Relaxed structures from a DFT study of the aqueous cleavage of the Si-Si bond of SiH2-Si on an edge of a ten-atom cage cut from silicon and capped with H, as on a (100) face (a cluster model of silicon) by OH⁻; 3 further explicit waters

They can include metastable forms and fragments. Learned potentials proposed many of the starting structures.

The reactants' complex (23 H, 4 O and 10 Si atoms, charge -1, singlet), relaxed in B3LYP-D4 in a continuum of water:
37
pbc="F F F"
Si -2.544 -2.193 -1.779
Si -2.276 -0.639 -0.038
Si -0.739 -1.53 1.494
Si 1.345 -1.837 0.461
Si 1.065 -3.387 -1.28
Si -0.484 -2.563 -2.84
Si 0.311 -0.536 -3.717
Si 0.589 1.026 -1.987
Si -1.493 1.371 -0.961
Si 2.147 0.169 -0.455
O 0.877 2.924 2.927
O 1.209 4.09 0.616
O 2 0.685 3.674
O -1.638 2.241 3.168
H -3.534 -1.681 -2.768
H -3.067 -3.477 -1.232
H -3.587 -0.412 0.637
H -1.242 -2.846 1.978
H -0.609 -0.64 2.682
H 2.324 -2.372 1.452
H 0.583 -4.685 -0.729
H 2.37 -3.635 -1.955
H -0.66 -3.552 -3.943
H -0.655 -0.011 -4.723
H 1.61 -0.764 -4.409
H 1.089 2.312 -2.553
H -1.389 2.426 0.082
H -2.468 1.84 -1.987
H 2.432 1.158 0.615
H 3.423 -0.111 -1.173
H 1.046 3.579 3.62
H 1.07 3.638 1.518
H 0.35 4.027 0.174
H 1.271 0.049 3.721
H 1.562 1.557 3.385
H -1.629 1.277 3.248
H -0.659 2.501 3.078

The products' complex (23 H, 4 O and 10 Si atoms, charge -1, singlet), relaxed in B3LYP-D4 in a continuum of water:
37
pbc="F F F"
Si 0.498 -0.122 -3.91
Si 0.432 1.638 -2.361
Si 2.167 1.399 -0.797
Si 2.003 -0.629 0.37
Si 2.055 -2.359 -1.216
Si 0.31 -2.163 -2.772
Si -1.771 -2.314 -1.675
Si -2.924 -0.267 -1.578
Si -1.662 1.696 -1.283
Si 0.065 -0.703 1.717
O 0.069 0.422 2.87
O -0.073 -0.283 5.424
O 2.121 2.046 3.265
O -1.971 2.096 3.125
H 1.779 -0.082 -4.67
H -0.617 0.021 -4.889
H 0.614 2.931 -3.084
H 2.12 2.555 0.142
H 3.468 1.471 -1.523
H 3.222 -0.766 1.224
H 1.948 -3.684 -0.54
H 3.354 -2.34 -1.948
H 0.403 -3.286 -3.751
H -2.632 -3.265 -2.437
H -1.582 -2.89 -0.317
H -3.61 -0.12 -2.895
H -2.457 2.813 -1.872
H -1.482 2.004 0.16
H -1.095 -0.566 0.784
H -0.038 -2.096 2.262
H -3.987 -0.34 -0.535
H -0.975 -0.066 5.703
H -0.039 -0.029 4.455
H 1.349 1.425 3.111
H 2.313 1.966 4.21
H -1.204 1.465 2.996
H -2.167 2.423 2.235

An intermediate (23 H, 4 O and 10 Si atoms, charge -1, singlet), relaxed in B3LYP-D4 in a continuum of water:
37
pbc="F F F"
Si 1.424 -3.8 -0.434
Si 0.911 -3.182 1.768
Si -1.368 -2.633 1.892
Si -2.249 -1.326 0.142
Si -1.144 -1.503 -1.929
Si 1.162 -1.915 -1.804
Si 2.385 -0.106 -0.935
Si 1.583 0.559 1.176
Si 2.228 -1.344 2.396
Si -2.59 0.923 0.726
O -0.346 2.63 -2.067
O -1.249 1.884 0.473
O 0.086 5.278 -1.482
O -1.074 4.653 1.022
H 0.549 -4.916 -0.899
H 2.83 -4.293 -0.5
H 1.118 -4.358 2.669
H -2.157 -3.901 1.915
H -1.653 -1.937 3.18
H -3.637 -1.842 -0.079
H -1.424 -0.271 -2.721
H -1.772 -2.637 -2.669
H 1.606 -2.259 -3.191
H 2.215 0.994 -1.944
H 3.826 -0.502 -1.07
H 2.729 1.48 1.563
H 2 -1.165 3.866
H 3.656 -1.791 2.289
H -3.035 1.027 2.144
H -3.656 1.501 -0.132
H 0.483 2.138 -2.184
H -0.694 2.327 -1.197
H -0.368 1.479 0.793
H -0.484 5.808 -2.06
H -0.044 4.344 -1.782
H -0.681 4.97 0.18
H -1.166 3.687 0.884

An intermediate (23 H, 4 O and 10 Si atoms, charge -1, singlet), relaxed in B3LYP-D4 in a continuum of water:
37
pbc="F F F"
Si 1.938 -3.419 1.969
Si 3.331 -2.265 0.476
Si 3.804 -0.132 1.323
Si 1.758 1.03 1.227
Si 0.689 0.048 3.084
Si 0.045 -2.115 2.445
Si -1.17 -1.929 0.449
Si 0.054 -0.917 -1.282
Si 2.175 -1.894 -1.531
Si 0.048 1.412 -1.074
O -1.119 1.853 -2.324
O -3.62 0.887 -1.699
O -2.317 4.369 -2.092
O -4.714 3.306 -1.005
H 1.531 -4.738 1.402
H 2.688 -3.706 3.227
H 4.544 -3.093 0.194
H 4.493 -0.271 2.647
H 4.832 0.465 0.412
H 2.146 2.381 1.809
H -0.577 0.769 3.435
H 1.444 -0.052 4.374
H -0.791 -2.82 3.465
H -1.607 -3.282 -0.005
H -2.418 -1.138 0.673
H -0.693 -1.286 -2.534
H 3.006 -1.02 -2.413
H 1.997 -3.182 -2.266
H 1.243 2.15 -1.552
H -0.735 2.036 0.018
H -0.878 1.611 -3.233
H -3.476 0.285 -0.952
H -2.715 1.197 -1.954
H -3.185 4.106 -1.718
H -1.85 3.512 -2.212
H -5.498 3.443 -1.558
H -4.402 2.392 -1.226
